Relaxed structures from a DFT study of Si on C's site near the interface of SiO2 on 4H-SiC(11-20)

They can include metastable forms and reference structures, such as a clean host or a free molecule. Learned potentials proposed many of the starting structures, and made any amorphous part.

A periodic cell (C79H4O57Si107, charge +2), relaxed in r2SCAN:
247
Lattice="10.6618 0 0 0 10.0772 0 0.455 0.5969 26.1351" pbc="T T T"
C 8.087 2.126 0.49
Si 2.788 0.177 0.577
C 2.81 2.094 0.561
C 4.536 7.091 0.641
Si 6.326 7.635 0.63
C 6.398 9.532 0.574
Si 8.099 0.229 0.667
Si 1.007 2.654 0.724
Si 6.315 2.739 0.73
C 0.919 4.549 0.745
Si 4.558 5.202 0.685
Si 9.905 5.367 0.745
C 10.035 7.235 0.713
C 1.064 9.524 0.68
C 6.323 4.61 0.784
Si 1.159 7.678 0.851
Si 0.105 0.19 2.138
Si 5.422 0.168 2.113
Si 9.004 2.745 2.092
C 0.105 2.069 2.223
C 5.445 2.054 2.231
Si 3.683 2.685 2.151
C 3.67 4.568 2.216
C 9.014 4.634 2.239
Si 1.899 5.182 2.245
C 7.256 7.12 2.198
Si 3.704 7.727 2.22
Si 9.03 7.784 2.199
C 3.649 9.632 2.163
C 8.992 9.673 2.19
Si 7.234 5.236 2.272
C 1.967 7.051 2.342
Si 2.792 0.193 3.718
Si 8.074 0.21 3.697
C 2.784 2.08 3.729
C 8.116 2.099 3.688
Si 1.002 2.711 3.74
Si 6.338 2.701 3.747
Si 4.567 5.215 3.749
Si 6.363 7.739 3.734
C 1.018 9.618 3.666
C 6.322 9.622 3.673
C 1.005 4.575 3.78
C 6.336 4.588 3.789
Si 9.894 5.224 3.774
C 4.596 7.112 3.755
C 9.9 7.127 3.763
Si 1.02 7.72 3.794
Si 10.644 0.274 5.069
C 8.929 9.634 5.238
Si 5.496 0.18 5.256
C 0.098 2.127 5.274
C 5.474 2.067 5.301
Si 3.702 2.711 5.262
Si 8.986 2.725 5.254
C 3.698 4.582 5.301
C 8.993 4.591 5.304
Si 1.918 5.167 5.295
Si 7.222 5.224 5.313
C 1.932 7.046 5.301
C 7.234 7.118 5.294
Si 3.699 7.719 5.3
Si 9.007 7.733 5.291
C 3.716 9.617 5.259
Si 8.125 0.194 6.824
C 2.849 2.126 6.841
C 8.134 2.082 6.831
Si 1.021 2.678 6.844
Si 6.351 2.699 6.848
Si 4.579 5.212 6.849
Si 9.872 5.17 6.848
C 9.862 7.044 6.846
C 4.583 7.109 6.842
Si 6.361 7.735 6.838
Si 1.021 9.588 6.809
C 6.357 9.626 6.832
Si 3.062 0.277 6.872
C 1.021 4.568 6.87
C 6.352 4.586 6.862
Si 1.025 7.436 6.882
C 5.483 2.067 8.406
Si 3.714 2.715 8.398
Si 8.991 2.713 8.393
C 3.715 4.58 8.407
C 9.012 4.579 8.406
Si 1.936 5.165 8.435
Si 7.238 5.218 8.399
C 1.947 7.038 8.447
C 7.246 7.112 8.386
Si 3.712 7.717 8.39
Si 9.027 7.712 8.397
C 3.76 9.617 8.432
C 8.992 9.617 8.394
Si 5.519 10.252 8.415
C 10.778 2.116 8.452
Si 10.682 0.282 8.644
C 2.803 2.07 9.92
C 8.13 2.065 9.947
Si 4.597 5.215 9.948
Si 9.921 5.208 9.938
C 4.603 7.105 9.921
C 9.929 7.106 9.933
Si 6.379 7.725 9.938
Si 1.033 2.714 9.995
Si 6.354 2.699 9.955
C 1.037 4.578 9.974
C 6.371 4.583 9.95
Si 1.041 7.712 9.957
C 1.037 9.619 10.001
C 6.372 9.615 9.956
Si 2.822 10.259 9.954
Si 8.119 10.255 9.976
C 5.458 2.068 11.503
C 10.788 2.079 11.549
Si 3.682 2.69 11.46
Si 9.015 2.7 11.489
C 3.71 4.568 11.483
C 9.049 4.582 11.476
Si 1.945 5.218 11.51
Si 7.27 5.211 11.486
C 1.941 7.11 11.488
C 7.294 7.106 11.463
Si 3.719 7.716 11.457
Si 9.065 7.731 11.487
C 3.695 9.608 11.488
C 9.03 9.624 11.486
Si 5.459 10.255 11.496
Si 10.798 10.264 11.56
C 2.756 2.038 12.943
C 4.663 7.041 12.926
C 8.097 2.046 13.024
C 6.393 4.571 13.041
Si 4.613 5.164 13.032
Si 9.966 5.235 13.001
C 9.969 7.118 13.028
Si 6.401 7.735 12.984
C 6.323 9.629 13.02
Si 2.788 10.238 13.032
Si 8.1 10.228 13.033
Si 1.035 2.736 13.104
Si 6.343 2.695 13.055
C 1.098 4.627 13.077
Si 1.091 7.742 13.051
C 1.023 9.621 13.066
Si 3.877 7.676 14.436
Si 3.574 2.607 14.473
Si 8.988 2.738 14.476
C 9.055 4.614 14.504
Si 7.307 5.299 14.525
C 7.277 7.157 14.527
C 3.736 9.526 14.526
C 9.005 9.558 14.507
C 5.375 2.033 14.617
C 10.737 2.039 14.627
C 3.742 4.501 14.615
Si 2.008 5.331 14.638
C 2.093 7.212 14.563
Si 9.037 7.699 14.565
Si 5.481 10.212 14.628
Si 10.715 10.221 14.572
H 8.513 9.933 15.414
H 2.882 2.083 15.666
O 4.776 7.251 15.762
O 3.077 9.483 15.837
O 5.496 2.694 15.893
O 6.455 4.992 15.883
O 0.976 5.05 15.857
O 9.722 6.922 15.879
O 0.58 9.469 15.915
O 6.224 9.451 15.873
O 8.454 2.339 15.984
O 0.34 2.434 16.025
Si 4.997 4.301 16.026
Si 10.031 5.311 15.957
Si 6.315 7.802 16.015
Si 1.799 8.404 16.009
Si 9.679 2.798 16.985
O 9.604 4.419 17.249
O 4.348 4.617 17.445
O 1.668 7.577 17.369
O 6.962 7.447 17.451
O 9.665 2.036 18.364
Si 7.174 8.106 18.939
Si 4.548 4.265 19.01
Si 1.735 7.772 18.976
O 8.614 8.86 18.967
O 5.86 9.036 19.133
O 3.315 8.012 19.223
O 3.986 2.796 19.27
O 6.121 4.299 19.35
O 0.637 8.906 19.356
O 3.714 10.413 19.61
Si 9.301 2.083 19.941
O 3.75 5.306 19.921
O 1.395 6.452 19.853
Si 4.414 9.007 19.854
Si 9.838 9.187 20.003
Si 3.286 1.725 20.227
O 1.694 1.974 20.225
O 7.748 2.416 20.171
O 7.201 7.071 20.168
O 9.686 0.633 20.491
Si 6.869 3.674 20.648
O 10.155 3.19 20.741
Si 2.461 5.683 20.815
Si 0.985 2.956 21.296
O 7.741 4.837 21.333
O 1.746 4.374 21.412
O 9.713 8.353 21.372
O 4.611 8.627 21.41
Si 7.172 6.318 21.6
O 5.781 3.244 21.74
O 3.691 1.774 21.79
O 3.012 6.599 22.038
O 5.652 6.323 22.169
Si 4.413 7.346 22.377
Si 4.978 2.197 22.644
O 1.004 2.271 22.777
O 8.099 6.97 22.756
Si 8.975 8.325 22.797
O 5.883 0.911 22.952
O 7.987 9.561 23.11
Si 7.178 0.652 23.875
O 8.063 2.018 23.9
O 4.426 7.884 23.901
O 10.124 8.258 23.945
O 4.524 2.885 24.027
O 10.029 3.776 24.021
Si 0.844 3.126 24.132
O 2.205 4.021 24.325
O 7.571 4.56 24.409
Si 8.628 3.304 24.698
Si 3.627 3.674 25.086
Si 3.956 8.357 25.35
O 6.464 10.467 25.345
O 7.436 7.429 25.444
Si 10.288 8.976 25.365
O 4.303 5.102 25.508
Si 7.754 5.804 25.462
O 0.962 9.958 25.471
O 3.864 9.998 25.456
O 9.149 10.121 25.501
O 0.741 2.454 25.613
O 9.362 5.661 25.65
H 5.994 2.88 25.713
O 2.465 7.749 25.679
H 1.896 5.541 26.006

A periodic cell (C79H4O57Si107, charge +3, net moment 1 μB), relaxed in r2SCAN:
247
Lattice="10.6618 0 0 0 10.0772 0 0.455 0.5969 26.1351" pbc="T T T"
C 8.116 2.112 0.491
Si 2.827 0.166 0.562
C 2.841 2.081 0.554
C 4.562 7.078 0.635
Si 6.353 7.623 0.621
C 6.428 9.52 0.566
Si 8.129 0.219 0.66
Si 1.039 2.641 0.716
Si 6.345 2.729 0.725
C 0.945 4.534 0.744
Si 4.586 5.19 0.676
Si 9.931 5.352 0.741
C 10.063 7.221 0.711
C 1.104 9.504 0.668
C 6.35 4.599 0.78
Si 1.188 7.657 0.842
Si 0.133 0.18 2.115
Si 5.462 0.157 2.105
Si 3.715 2.675 2.14
Si 9.031 2.734 2.09
C 5.476 2.042 2.228
C 0.134 2.055 2.223
C 3.697 4.556 2.211
C 9.037 4.621 2.239
Si 1.927 5.163 2.24
C 7.279 7.111 2.194
Si 3.733 7.714 2.211
Si 9.053 7.768 2.191
C 3.686 9.618 2.153
C 9.03 9.659 2.192
Si 7.258 5.226 2.266
C 1.993 7.034 2.339
Si 2.833 0.182 3.694
Si 8.108 0.204 3.684
C 2.812 2.069 3.718
C 8.142 2.089 3.693
Si 1.037 2.692 3.736
Si 6.359 2.693 3.746
Si 4.589 5.208 3.741
Si 6.387 7.73 3.727
C 1.051 9.601 3.662
C 6.371 9.614 3.678
C 1.022 4.561 3.784
C 6.358 4.579 3.787
Si 9.91 5.208 3.772
C 4.619 7.104 3.751
C 9.918 7.114 3.763
Si 1.036 7.702 3.774
Si 10.672 0.246 5.005
Si 5.522 0.175 5.234
C 3.761 9.617 5.23
C 0.127 2.085 5.285
C 5.486 2.066 5.297
Si 3.716 2.708 5.254
Si 8.992 2.704 5.271
C 3.709 4.584 5.297
C 9.012 4.579 5.311
Si 1.931 5.156 5.293
Si 7.23 5.214 5.315
C 1.943 7.059 5.299
C 7.245 7.11 5.297
Si 3.726 7.72 5.284
Si 9.013 7.718 5.284
C 8.977 9.62 5.27
Si 8.125 0.192 6.847
Si 3.078 0.266 6.797
C 2.843 2.122 6.825
C 8.133 2.081 6.841
Si 6.35 2.699 6.848
Si 4.58 5.216 6.847
C 4.583 7.113 6.84
Si 1.015 7.382 6.85
Si 6.362 7.737 6.838
C 6.357 9.628 6.829
Si 1.021 2.673 6.87
C 1.02 4.575 6.868
C 6.352 4.586 6.863
Si 9.869 5.163 6.86
C 9.861 7.065 6.856
Si 1.02 9.607 6.865
C 5.468 2.075 8.404
Si 3.696 2.714 8.397
Si 8.982 2.717 8.41
C 3.698 4.593 8.402
C 8.999 4.592 8.413
Si 1.918 5.171 8.437
Si 7.224 5.225 8.405
C 1.925 7.087 8.438
C 7.231 7.117 8.394
Si 3.707 7.73 8.381
Si 9.003 7.733 8.416
C 3.72 9.625 8.414
C 8.936 9.629 8.438
Si 5.499 10.26 8.405
C 10.765 2.13 8.451
Si 10.648 0.261 8.634
C 2.776 2.083 9.915
Si 9.9 5.224 9.949
C 4.577 7.115 9.923
C 9.907 7.12 9.944
Si 6.354 7.738 9.941
Si 2.784 10.27 9.947
C 8.105 2.078 9.956
Si 1.002 2.722 9.997
Si 6.335 2.709 9.957
C 1.018 4.599 9.976
C 6.348 4.593 9.953
Si 4.576 5.226 9.951
Si 1.012 7.741 9.973
C 1.003 9.638 10.036
C 6.323 9.626 9.967
Si 8.078 10.26 9.98
C 5.425 2.079 11.503
Si 3.652 2.705 11.454
Si 8.986 2.711 11.498
C 3.684 4.584 11.485
C 9.023 4.595 11.485
Si 1.919 5.236 11.516
Si 7.248 5.223 11.486
C 1.916 7.126 11.494
C 7.268 7.117 11.469
Si 3.689 7.733 11.459
Si 9.039 7.75 11.499
C 3.659 9.624 11.491
C 8.994 9.639 11.501
Si 5.421 10.262 11.498
C 10.759 2.099 11.556
Si 10.771 10.276 11.569
C 2.726 2.057 12.939
C 4.637 7.061 12.932
C 8.058 2.058 13.043
Si 6.318 2.713 13.025
C 6.361 4.58 13.047
Si 4.586 5.183 13.03
Si 9.939 5.252 13.011
C 9.943 7.134 13.039
Si 6.379 7.744 12.991
C 6.297 9.639 13.026
Si 8.077 10.238 13.043
Si 2.751 10.257 13.03
Si 0.997 2.754 13.108
C 1.073 4.646 13.083
Si 1.061 7.766 13.057
C 0.99 9.641 13.085
Si 3.86 7.689 14.449
Si 3.52 2.642 14.461
Si 8.962 2.752 14.492
C 9.031 4.627 14.514
Si 7.287 5.306 14.531
C 7.25 7.161 14.535
C 3.705 9.564 14.543
C 8.976 9.572 14.523
C 10.71 2.057 14.629
C 3.716 4.52 14.618
Si 1.975 5.356 14.64
C 2.074 7.24 14.568
Si 9.011 7.714 14.578
Si 5.485 10.2 14.635
Si 10.686 10.238 14.588
C 5.346 2.031 14.659
H 8.486 9.944 15.432
H 2.863 2.101 15.667
O 4.754 7.259 15.774
O 3.052 9.511 15.832
O 5.487 2.689 15.877
O 6.43 4.971 15.883
O 0.953 5.08 15.862
O 9.697 6.939 15.89
O 6.205 9.449 15.889
O 0.555 9.492 15.934
O 8.435 2.353 16.002
O 0.323 2.464 16.022
Si 4.956 4.331 16.032
Si 10.005 5.328 15.972
Si 6.3 7.799 16.032
Si 1.769 8.425 16.023
Si 9.668 2.811 16.998
O 9.584 4.433 17.26
O 1.669 7.584 17.371
O 4.316 4.597 17.454
O 6.953 7.436 17.457
O 9.68 2.038 18.369
Si 7.177 8.102 18.946
Si 4.543 4.242 19.024
Si 1.743 7.764 18.985
O 8.623 8.846 18.959
O 5.863 9.036 19.129
O 3.329 7.984 19.218
O 4.01 2.759 19.262
O 6.119 4.297 19.339
O 0.647 8.901 19.36
O 3.691 10.384 19.613
Si 9.304 2.071 19.945
O 3.735 5.269 19.935
O 1.397 6.442 19.856
Si 4.417 8.99 19.853
Si 9.844 9.175 20.001
Si 3.289 1.706 20.229
O 1.703 1.982 20.222
O 7.748 2.408 20.152
O 7.203 7.07 20.174
O 9.684 0.619 20.489
Si 6.875 3.668 20.634
O 10.152 3.171 20.759
Si 2.452 5.671 20.828
Si 0.986 2.946 21.303
O 7.752 4.827 21.318
O 1.727 4.373 21.436
O 9.719 8.335 21.367
O 4.625 8.609 21.407
Si 7.181 6.305 21.599
O 5.788 3.236 21.727
O 3.704 1.756 21.788
O 3.018 6.59 22.042
O 5.66 6.299 22.165
Si 4.426 7.327 22.371
Si 4.996 2.184 22.634
O 1.022 2.248 22.78
O 8.108 6.953 22.759
Si 8.989 8.305 22.795
O 5.907 0.902 22.943
O 8.008 9.544 23.119
Si 7.199 0.643 23.867
O 8.092 2.003 23.898
O 4.454 7.865 23.896
O 10.145 8.238 23.941
O 4.553 2.87 24.022
O 10.059 3.767 24.025
Si 0.869 3.108 24.13
O 2.229 4.005 24.327
O 7.596 4.545 24.407
Si 8.655 3.292 24.689
Si 3.655 3.662 25.076
Si 3.983 8.341 25.34
O 6.492 10.471 25.345
O 7.464 7.418 25.44
Si 10.317 8.957 25.355
O 3.897 9.982 25.445
O 4.329 5.09 25.504
Si 7.78 5.792 25.454
O 0.994 9.942 25.469
O 9.189 10.11 25.503
O 0.767 2.436 25.615
O 9.387 5.649 25.649
H 6.024 2.866 25.71
O 2.493 7.73 25.673
H 1.924 5.525 26.004

A periodic cell (C79H4O57Si107, charge +3, net moment 1 μB), relaxed in r2SCAN:
247
Lattice="10.6618 0 0 0 10.0772 0 0.455 0.5969 26.1351" pbc="T T T"
C 8.107 2.119 0.49
Si 2.82 0.183 0.566
C 2.831 2.091 0.554
C 4.552 7.085 0.634
Si 6.344 7.628 0.624
C 6.42 9.524 0.568
Si 8.119 0.226 0.664
Si 1.029 2.648 0.716
Si 6.334 2.735 0.724
C 0.937 4.541 0.744
Si 4.577 5.196 0.678
Si 9.921 5.353 0.744
C 10.052 7.224 0.715
C 1.094 9.505 0.666
C 6.341 4.605 0.78
Si 1.175 7.652 0.853
Si 0.12 0.187 2.145
Si 5.45 0.163 2.106
Si 3.705 2.682 2.143
Si 9.02 2.739 2.09
C 5.465 2.047 2.227
C 0.124 2.059 2.221
C 3.689 4.562 2.211
C 9.03 4.626 2.24
Si 1.918 5.17 2.243
C 7.272 7.115 2.195
Si 3.725 7.718 2.213
Si 9.045 7.772 2.201
C 3.673 9.623 2.155
C 9.019 9.663 2.194
Si 7.25 5.23 2.268
C 1.987 7.042 2.343
Si 2.82 0.188 3.699
Si 8.098 0.21 3.695
C 2.802 2.072 3.718
C 8.133 2.093 3.692
Si 1.026 2.708 3.734
Si 6.351 2.696 3.745
Si 4.583 5.207 3.745
Si 6.381 7.731 3.732
C 1.046 9.604 3.671
C 6.353 9.616 3.678
C 1.018 4.566 3.777
C 6.352 4.582 3.788
Si 9.907 5.215 3.775
C 4.614 7.106 3.751
C 9.915 7.119 3.764
Si 1.036 7.702 3.792
Si 10.672 0.283 5.03
Si 5.515 0.177 5.245
C 3.732 9.609 5.244
C 0.112 2.116 5.271
C 5.481 2.063 5.298
Si 3.71 2.707 5.25
Si 8.99 2.722 5.264
C 3.707 4.574 5.298
C 9.006 4.589 5.309
Si 1.93 5.158 5.292
Si 7.231 5.22 5.315
C 1.947 7.032 5.295
C 7.246 7.116 5.297
Si 3.714 7.706 5.288
Si 9.021 7.724 5.293
C 8.971 9.628 5.264
Si 8.128 0.198 6.84
Si 3.092 0.274 6.819
C 2.84 2.109 6.828
C 8.135 2.085 6.836
Si 6.351 2.7 6.847
Si 4.58 5.208 6.847
C 4.584 7.106 6.841
Si 6.363 7.734 6.838
Si 1.001 9.589 6.847
C 6.355 9.626 6.829
Si 1.012 2.682 6.862
C 1.024 4.57 6.867
C 6.353 4.586 6.862
Si 9.877 5.174 6.856
C 9.87 7.06 6.853
Si 1.047 7.426 6.859
C 5.47 2.068 8.402
Si 3.698 2.711 8.402
Si 8.985 2.726 8.406
C 3.703 4.579 8.402
C 9.003 4.594 8.41
Si 1.925 5.168 8.439
Si 7.232 5.225 8.401
C 1.938 7.049 8.448
C 7.24 7.119 8.39
Si 3.704 7.712 8.384
Si 9.019 7.73 8.404
C 3.714 9.614 8.413
C 8.958 9.629 8.42
Si 5.505 10.257 8.403
C 10.764 2.142 8.456
Si 10.668 0.293 8.628
C 2.78 2.078 9.917
Si 4.582 5.219 9.948
Si 9.908 5.222 9.943
C 4.588 7.11 9.922
C 9.915 7.118 9.939
Si 6.362 7.731 9.937
C 8.111 2.076 9.951
Si 1.006 2.727 9.998
Si 6.34 2.706 9.954
C 1.023 4.593 9.979
C 6.355 4.589 9.95
Si 1.024 7.731 9.96
C 1.012 9.634 10.02
C 6.334 9.621 9.96
Si 2.79 10.267 9.951
Si 8.092 10.261 9.973
C 5.431 2.076 11.5
Si 3.658 2.702 11.453
Si 8.993 2.709 11.493
C 3.691 4.58 11.483
C 9.03 4.592 11.482
Si 1.925 5.233 11.512
Si 7.256 5.22 11.482
C 1.924 7.124 11.491
C 7.276 7.114 11.466
Si 3.698 7.728 11.456
Si 9.048 7.745 11.492
C 3.67 9.619 11.488
C 9.002 9.636 11.494
Si 5.432 10.259 11.495
C 10.765 2.093 11.553
Si 10.778 10.273 11.56
C 2.733 2.054 12.937
C 4.645 7.058 12.93
C 8.066 2.055 13.037
Si 6.325 2.71 13.022
C 6.368 4.577 13.045
Si 4.593 5.18 13.027
Si 9.947 5.249 13.006
C 9.951 7.131 13.034
Si 6.387 7.74 12.988
C 6.306 9.636 13.022
Si 8.085 10.235 13.036
Si 2.76 10.253 13.027
Si 1.004 2.75 13.105
C 1.08 4.643 13.081
Si 1.069 7.762 13.051
C 0.999 9.637 13.076
Si 3.868 7.684 14.447
Si 3.527 2.639 14.459
Si 8.969 2.749 14.487
C 9.038 4.624 14.51
Si 7.295 5.302 14.528
C 7.258 7.158 14.533
C 3.713 9.56 14.54
C 8.984 9.569 14.516
C 10.716 2.053 14.626
C 3.723 4.516 14.616
Si 1.982 5.353 14.637
C 2.082 7.237 14.566
Si 9.02 7.711 14.572
Si 5.494 10.197 14.63
Si 10.693 10.235 14.579
C 5.353 2.029 14.656
H 8.494 9.942 15.424
H 2.871 2.098 15.666
O 4.761 7.256 15.772
O 3.062 9.506 15.83
O 5.495 2.686 15.875
O 6.437 4.968 15.881
O 0.96 5.076 15.861
O 9.705 6.936 15.885
O 6.214 9.447 15.885
O 0.564 9.491 15.926
O 8.438 2.351 15.995
O 0.326 2.459 16.021
Si 4.963 4.328 16.029
Si 10.012 5.325 15.967
Si 6.308 7.797 16.029
Si 1.777 8.423 16.018
Si 9.669 2.809 16.994
O 9.589 4.431 17.256
O 1.673 7.587 17.369
O 4.324 4.595 17.452
O 6.956 7.436 17.458
O 9.67 2.039 18.367
Si 7.177 8.103 18.946
Si 4.547 4.243 19.023
Si 1.743 7.765 18.983
O 8.621 8.848 18.963
O 5.862 9.037 19.128
O 3.329 7.984 19.22
O 4.016 2.759 19.263
O 6.123 4.3 19.341
O 0.647 8.901 19.359
O 3.686 10.386 19.611
Si 9.302 2.075 19.943
O 3.737 5.269 19.933
O 1.397 6.443 19.852
Si 4.416 8.993 19.852
Si 9.845 9.179 20.001
Si 3.289 1.708 20.226
O 1.703 1.988 20.218
O 7.747 2.409 20.162
O 7.201 7.071 20.176
O 9.687 0.624 20.487
Si 6.873 3.671 20.639
O 10.152 3.178 20.753
Si 2.454 5.674 20.824
Si 0.985 2.952 21.299
O 7.747 4.831 21.326
O 1.729 4.377 21.434
O 9.722 8.344 21.37
O 4.623 8.616 21.407
Si 7.178 6.31 21.603
O 5.781 3.241 21.727
O 3.7 1.757 21.787
O 3.017 6.595 22.038
O 5.659 6.309 22.173
Si 4.422 7.335 22.371
Si 4.989 2.189 22.634
O 1.017 2.257 22.778
O 8.109 6.96 22.761
Si 8.987 8.312 22.795
O 5.9 0.907 22.945
O 8.005 9.551 23.122
Si 7.192 0.647 23.868
O 8.084 2.008 23.901
O 4.439 7.876 23.896
O 10.143 8.246 23.944
O 4.542 2.876 24.021
O 10.049 3.773 24.022
Si 0.861 3.119 24.126
O 2.221 4.017 24.324
O 7.588 4.551 24.407
Si 8.646 3.298 24.69
Si 3.646 3.671 25.074
Si 3.972 8.35 25.342
O 6.482 10.468 25.344
O 7.458 7.425 25.442
Si 10.296 8.951 25.366
O 3.878 9.992 25.448
O 4.32 5.098 25.503
Si 7.772 5.798 25.455
O 0.968 9.97 25.496
O 9.183 10.116 25.507
O 0.761 2.446 25.611
O 9.38 5.656 25.648
H 6.014 2.871 25.709
O 2.475 7.749 25.67
H 1.912 5.53 26.001

A periodic cell (C79H4O57Si107, charge +4), relaxed in r2SCAN:
247
Lattice="10.6618 0 0 0 10.0772 0 0.455 0.5969 26.1351" pbc="T T T"
C 8.119 2.116 0.491
Si 2.837 0.176 0.557
C 2.844 2.087 0.551
C 4.563 7.084 0.634
Si 6.354 7.622 0.618
C 6.428 9.523 0.561
Si 8.136 0.228 0.659
Si 1.043 2.646 0.708
Si 6.348 2.736 0.72
C 0.946 4.539 0.743
Si 4.587 5.194 0.671
Si 9.932 5.354 0.739
C 10.066 7.224 0.715
C 1.111 9.502 0.668
C 6.352 4.604 0.775
Si 1.191 7.653 0.845
Si 0.133 0.189 2.121
Si 5.47 0.167 2.104
Si 3.716 2.682 2.135
Si 9.032 2.741 2.089
C 5.479 2.048 2.225
C 0.136 2.058 2.22
C 3.698 4.562 2.209
C 9.037 4.625 2.239
Si 1.928 5.168 2.237
C 7.281 7.117 2.195
Si 3.737 7.716 2.21
Si 9.056 7.768 2.196
C 3.692 9.622 2.152
C 9.034 9.66 2.199
Si 7.257 5.23 2.262
C 1.996 7.041 2.342
Si 2.839 0.192 3.689
Si 8.117 0.214 3.687
C 2.814 2.075 3.715
C 8.142 2.091 3.694
Si 1.04 2.708 3.729
Si 6.357 2.7 3.744
Si 4.588 5.214 3.741
Si 6.389 7.73 3.731
C 1.059 9.601 3.677
C 6.375 9.618 3.688
C 1.023 4.566 3.78
C 6.358 4.584 3.786
Si 9.911 5.211 3.773
C 4.619 7.111 3.753
C 9.92 7.116 3.766
Si 1.042 7.695 3.787
Si 10.685 0.288 4.996
Si 5.519 0.182 5.24
Si 3.715 2.723 5.247
C 3.746 9.618 5.233
C 0.123 2.103 5.274
C 5.484 2.068 5.296
Si 8.987 2.717 5.271
C 3.709 4.587 5.294
C 9.008 4.58 5.31
Si 1.93 5.165 5.293
Si 7.23 5.219 5.314
C 1.943 7.04 5.3
C 7.247 7.116 5.299
Si 3.713 7.715 5.287
Si 9.024 7.711 5.295
C 9.008 9.619 5.294
Si 3.069 0.304 6.782
C 2.846 2.136 6.82
C 8.13 2.085 6.841
Si 6.346 2.706 6.846
Si 4.574 5.219 6.845
C 4.579 7.115 6.841
Si 6.359 7.738 6.839
C 6.353 9.63 6.827
Si 8.125 0.199 6.852
Si 1.015 2.688 6.868
C 1.016 4.572 6.869
C 6.348 4.59 6.863
Si 9.863 5.17 6.861
C 9.853 7.043 6.859
Si 1.012 7.428 6.852
Si 1.012 9.59 6.874
C 5.46 2.075 8.402
Si 3.691 2.724 8.396
Si 8.976 2.727 8.41
C 3.694 4.593 8.403
C 8.991 4.591 8.417
Si 1.912 5.177 8.438
Si 7.221 5.229 8.402
C 1.923 7.062 8.446
C 7.228 7.12 8.394
Si 3.689 7.723 8.377
Si 9.007 7.728 8.409
C 3.686 9.624 8.399
C 8.941 9.629 8.434
Si 5.488 10.265 8.395
C 10.754 2.138 8.457
Si 10.646 0.287 8.631
C 2.769 2.085 9.913
Si 4.569 5.229 9.947
Si 9.896 5.225 9.947
C 4.572 7.119 9.921
C 9.904 7.12 9.944
Si 6.349 7.736 9.938
Si 2.774 10.275 9.946
C 8.096 2.077 9.957
Si 0.994 2.732 9.995
Si 6.329 2.713 9.951
C 1.012 4.597 9.981
C 6.342 4.594 9.954
Si 1.011 7.735 9.964
C 0.998 9.637 10.025
C 6.313 9.626 9.958
Si 8.073 10.263 9.978
Si 3.644 2.708 11.449
C 5.418 2.078 11.503
Si 8.979 2.716 11.494
C 3.68 4.586 11.486
C 9.018 4.596 11.487
Si 1.914 5.238 11.513
Si 7.244 5.225 11.484
C 1.913 7.127 11.495
C 7.264 7.117 11.468
Si 3.685 7.733 11.458
Si 9.036 7.747 11.496
C 3.655 9.625 11.487
C 8.986 9.638 11.498
Si 5.417 10.262 11.496
C 10.751 2.097 11.556
Si 10.761 10.277 11.565
C 2.72 2.057 12.94
C 4.634 7.063 12.934
C 8.055 2.055 13.049
Si 6.314 2.715 13.017
C 6.358 4.577 13.048
Si 4.583 5.181 13.031
Si 9.936 5.253 13.013
C 9.939 7.136 13.039
Si 6.379 7.741 12.992
C 6.293 9.637 13.023
Si 8.074 10.237 13.045
Si 2.747 10.257 13.025
Si 0.99 2.757 13.102
C 1.07 4.647 13.084
Si 1.058 7.765 13.055
C 0.985 9.64 13.078
Si 3.513 2.642 14.462
Si 8.957 2.757 14.498
C 9.03 4.629 14.517
Si 7.288 5.305 14.534
C 7.248 7.162 14.538
Si 3.865 7.678 14.457
C 3.695 9.567 14.548
C 8.972 9.573 14.524
C 10.71 2.056 14.631
C 3.716 4.517 14.621
Si 1.977 5.354 14.642
C 2.075 7.246 14.57
Si 9.012 7.712 14.581
Si 5.494 10.195 14.637
Si 10.686 10.237 14.587
C 5.333 2.023 14.673
H 8.488 9.949 15.435
H 2.858 2.099 15.67
O 4.754 7.261 15.781
O 3.053 9.521 15.825
O 5.502 2.688 15.873
O 6.428 4.971 15.883
O 0.955 5.084 15.864
O 9.701 6.941 15.89
O 6.207 9.446 15.89
O 0.557 9.497 15.933
O 8.44 2.351 16.005
O 0.323 2.465 16.012
Si 4.956 4.327 16.041
Si 10.006 5.33 15.978
Si 6.304 7.796 16.043
Si 1.767 8.429 16.033
Si 9.67 2.811 17.006
O 9.588 4.432 17.262
O 1.676 7.588 17.375
O 4.314 4.591 17.458
O 6.961 7.432 17.462
O 9.694 2.032 18.369
Si 4.545 4.234 19.032
Si 1.748 7.762 18.995
Si 7.182 8.104 18.954
O 8.628 8.845 18.96
O 5.865 9.036 19.123
O 3.337 7.973 19.218
O 4.031 2.744 19.257
O 6.122 4.305 19.34
O 0.653 8.9 19.36
O 3.68 10.374 19.618
Si 9.308 2.069 19.947
O 3.728 5.252 19.942
O 1.398 6.44 19.86
Si 4.421 8.986 19.854
Si 9.848 9.173 20.003
O 7.753 2.411 20.138
Si 3.294 1.702 20.226
O 1.71 1.996 20.216
O 7.206 7.075 20.183
O 9.686 0.617 20.491
Si 6.882 3.67 20.63
O 10.153 3.17 20.76
Si 2.45 5.669 20.836
Si 0.988 2.949 21.303
O 7.759 4.826 21.319
O 9.723 8.333 21.369
O 4.636 8.605 21.407
O 1.719 4.378 21.452
Si 7.186 6.302 21.605
O 5.8 3.231 21.726
O 3.707 1.758 21.787
O 3.023 6.59 22.044
O 5.666 6.294 22.174
Si 4.433 7.324 22.369
Si 5 2.185 22.629
O 1.024 2.244 22.779
O 8.114 6.949 22.768
Si 8.995 8.301 22.795
O 5.907 0.899 22.947
O 8.014 9.54 23.129
Si 7.202 0.643 23.859
O 8.097 2.001 23.901
O 4.459 7.867 23.896
O 10.153 8.239 23.943
O 4.559 2.871 24.021
O 10.062 3.772 24.023
Si 0.872 3.11 24.123
O 2.23 4.009 24.327
O 7.597 4.546 24.405
Si 8.659 3.296 24.679
Si 3.659 3.668 25.067
Si 3.984 8.344 25.334
Si 7.783 5.797 25.445
O 7.468 7.423 25.44
Si 10.317 8.953 25.358
O 3.9 9.987 25.443
O 6.5 10.484 25.351
O 4.33 5.095 25.501
O 0.989 9.958 25.487
O 9.197 10.112 25.512
O 0.768 2.44 25.612
O 9.389 5.655 25.646
H 6.029 2.865 25.707
O 2.491 7.739 25.67
H 1.922 5.528 26
